Relaxed surfaces of MgSiBe3N4 (P21/m)

Miller indices refer to the conventional cell with roughly a = 5.1 Å, b = 2.9 Å, c = 9.6 Å, beta = 90.2°. A slab's termination, or an adsorbate's site, needn't be the most stable one. Unless it was free, the lattice is the bulk crystal's, which may come from another functional.

A (001) slab (12 Be, 4 Mg, 16 N and 4 Si atoms), relaxed in r2SCAN:
36
Lattice="2.9 0 0 0 5.0661 0 0 0 32.5234" pbc="T T F"
Be 2.175 2.169 7.295
Be 0.725 4.568 7.308
N 2.175 0.41 7.542
N 0.725 2.94 7.501
Be 0.725 2.879 9.137
Si 2.175 0.472 9.22
N 2.175 2.07 9.973
N 0.725 4.709 9.954
Mg 2.175 3.728 11.3
Mg 0.725 1.338 11.43
N 2.175 0.353 12.782
N 0.725 2.997 12.755
Si 0.725 4.592 13.507
Be 2.175 2.187 13.581
N 2.175 2.121 15.182
N 0.725 4.663 15.174
Be 2.175 0.504 15.553
Be 0.725 2.893 15.571
Be 2.175 2.194 16.952
Be 0.725 4.583 16.97
N 2.175 0.424 17.35
N 0.725 2.965 17.341
Be 0.725 2.9 18.942
Si 2.175 0.495 19.016
N 0.725 4.734 19.741
N 2.175 2.089 19.768
Mg 2.175 3.748 21.093
Mg 0.725 1.359 21.224
N 2.175 0.377 22.569
N 0.725 3.017 22.551
Si 0.725 4.615 23.303
Be 2.175 2.208 23.386
N 2.175 2.146 25.023
N 0.725 4.676 24.982
Be 2.175 0.519 25.215
Be 0.725 2.918 25.229
